Relaxed surfaces of SeCd3S2 (I4/mmm)

Miller indices refer to the conventional cell with roughly a = 3.9 Å, c = 16.5 Å. A slab's termination, or an adsorbate's site, needn't be the most stable one. Unless it was free, the lattice is the bulk crystal's, which may come from another functional.

A (110) slab (30 Cd, 20 S and 10 Se atoms), relaxed in r2SCAN+rVV10:
60
Lattice="8.6947 0 0 3.4962 10.4581 0 0 0 25.407" pbc="T T F"
Se 10.252 5.443 6.876
Se 3.634 10.251 6.915
S 3.372 2.01 7.145
S 8.546 8.984 7.147
Cd 9.581 2.692 7.208
S 7.043 3.164 7.159
S 5.328 6.649 7.155
Cd 2.858 7.739 7.155
Cd 4.573 4.249 7.346
Cd 7.84 6.348 7.316
Cd 6.182 9.783 7.34
Cd 6.081 0.843 7.352
Cd 10.43 5.219 9.763
Cd 12.184 10.441 9.814
Cd 3.522 1.744 9.931
Cd 6.915 3.484 9.913
Cd 5.281 6.93 9.913
Se 11.286 7.837 9.886
Cd 8.643 8.75 9.918
S 6.052 0.871 9.999
Se 0.873 2.592 9.951
S 4.338 4.349 9.991
S 7.83 6.075 9.953
S 6.089 9.564 9.978
Cd 6.035 0.883 12.701
S 3.489 1.729 12.708
Cd 9.56 2.605 12.71
S 6.936 3.483 12.682
Cd 4.394 4.338 12.685
Se 10.428 5.221 12.682
Cd 7.782 6.112 12.662
S 5.238 6.959 12.657
Cd 11.309 7.834 12.655
S 8.685 8.713 12.681
Cd 6.142 9.568 12.678
Se 12.177 10.45 12.682
S 6.082 0.847 15.41
Cd 6.895 3.521 15.444
S 4.34 4.335 15.384
S 7.8 6.099 15.364
Cd 5.269 6.973 15.431
Se 2.62 7.82 15.414
Cd 8.662 8.713 15.449
S 6.087 9.577 15.373
Cd 3.533 1.7 15.45
Se 9.538 2.607 15.478
Cd 1.742 5.211 15.547
Cd 12.178 10.448 15.599
Cd 6.093 1.117 18.048
Cd 4.434 4.554 18.021
Cd 7.83 6.071 18.011
Cd 6.322 9.477 18.017
S 3.581 1.42 18.208
Cd 1.112 2.509 18.208
S 6.797 3.755 18.215
S 5.121 7.239 18.22
Cd 11.33 7.922 18.156
S 8.792 8.393 18.204
Se 1.887 5.021 18.449
Se 8.505 0.213 18.487

A (001) slab (12 Cd, 8 S and 4 Se atoms), relaxed in r2SCAN+rVV10 with the first 8 atoms held:
24
Lattice="3.8986 0 0 0 7.7973 0 0 0 28.1087" pbc="T T F"
Cd 1.949 1.949 12.621
Cd 1.949 5.848 12.621
S 0 0 12.673
S 0 3.899 12.673
Cd 0 0 15.436
Se 1.949 1.949 15.436
Cd 0 3.899 15.436
Se 1.949 5.848 15.436
Se 0.208 0.004 7.057
Se 3.69 3.902 7.057
Cd 1.948 1.954 7.347
Cd 1.951 5.853 7.347
Cd 0.01 0.002 9.943
Cd 3.889 3.901 9.943
S 1.949 1.951 9.984
S 1.95 5.849 9.984
S 3.852 0.014 18.171
S 0.046 3.913 18.171
Cd 1.912 1.918 18.286
Cd 1.986 5.817 18.286
Cd 3.614 3.681 20.782
Cd 0.284 7.58 20.782
S 1.563 1.981 21.014
S 2.336 5.88 21.014

A (103) slab (30 Cd, 20 S and 10 Se atoms), relaxed in r2SCAN+rVV10 with the first 30 atoms held:
60
Lattice="7.7973 0 0 -1.9493 10.1092 0 0 0 30.2806" pbc="T T F"
Cd 1.949 3.303 11.922
Cd 5.848 3.303 11.922
Cd 0 0.041 11.998
Cd 3.899 0.041 11.998
Cd 0 6.726 11.96
Cd 3.899 6.726 11.96
S 0 2.217 13.542
S 3.899 2.217 13.542
Se 1.949 5.599 13.55
Se 5.848 5.599 13.55
S 0 8.981 13.559
S 3.899 8.981 13.559
Cd 1.949 1.047 15.102
Cd 5.848 1.047 15.102
Cd 0 4.471 15.14
Cd 3.899 4.471 15.14
Cd 1.949 7.895 15.178
Cd 5.848 7.895 15.178
Se 1.949 3.343 16.73
Se 5.848 3.343 16.73
S 0 6.725 16.739
S 3.899 6.725 16.739
S 1.949 10.071 16.722
S 5.848 10.071 16.722
Cd 0 2.216 18.32
Cd 3.899 2.216 18.32
Cd 0 8.901 18.282
Cd 3.899 8.901 18.282
Cd 1.949 5.639 18.359
Cd 5.848 5.639 18.359
Se 5.818 9.823 6.924
S 5.844 3.693 7.197
S 2.238 3.345 7.26
Cd 0.035 2.271 7.529
Cd 4.118 2.483 8.707
Cd 4.056 9.211 8.714
Cd -0.204 9.292 8.735
Cd 1.91 5.224 8.801
Cd 5.943 5.335 8.988
Se 1.911 7.813 9.409
Se 5.809 7.689 10.26
S 5.641 1.091 10.352
S 1.924 0.984 10.542
S 3.871 4.513 10.525
S 0.063 4.549 10.552
S -0.063 4.393 19.728
S 5.874 7.958 19.738
S 3.926 4.429 19.755
S 2.156 7.851 19.928
Se 1.988 1.253 20.02
Se 5.887 1.129 20.872
Cd 1.854 3.608 21.292
Cd 5.887 3.719 21.48
Cd -1.745 9.76 21.546
Cd 3.679 6.459 21.574
Cd 1.792 9.84 21.567
Cd -0.035 6.671 22.751
S 5.559 5.597 23.021
S 1.953 5.25 23.084
Se 0.03 9.228 23.357
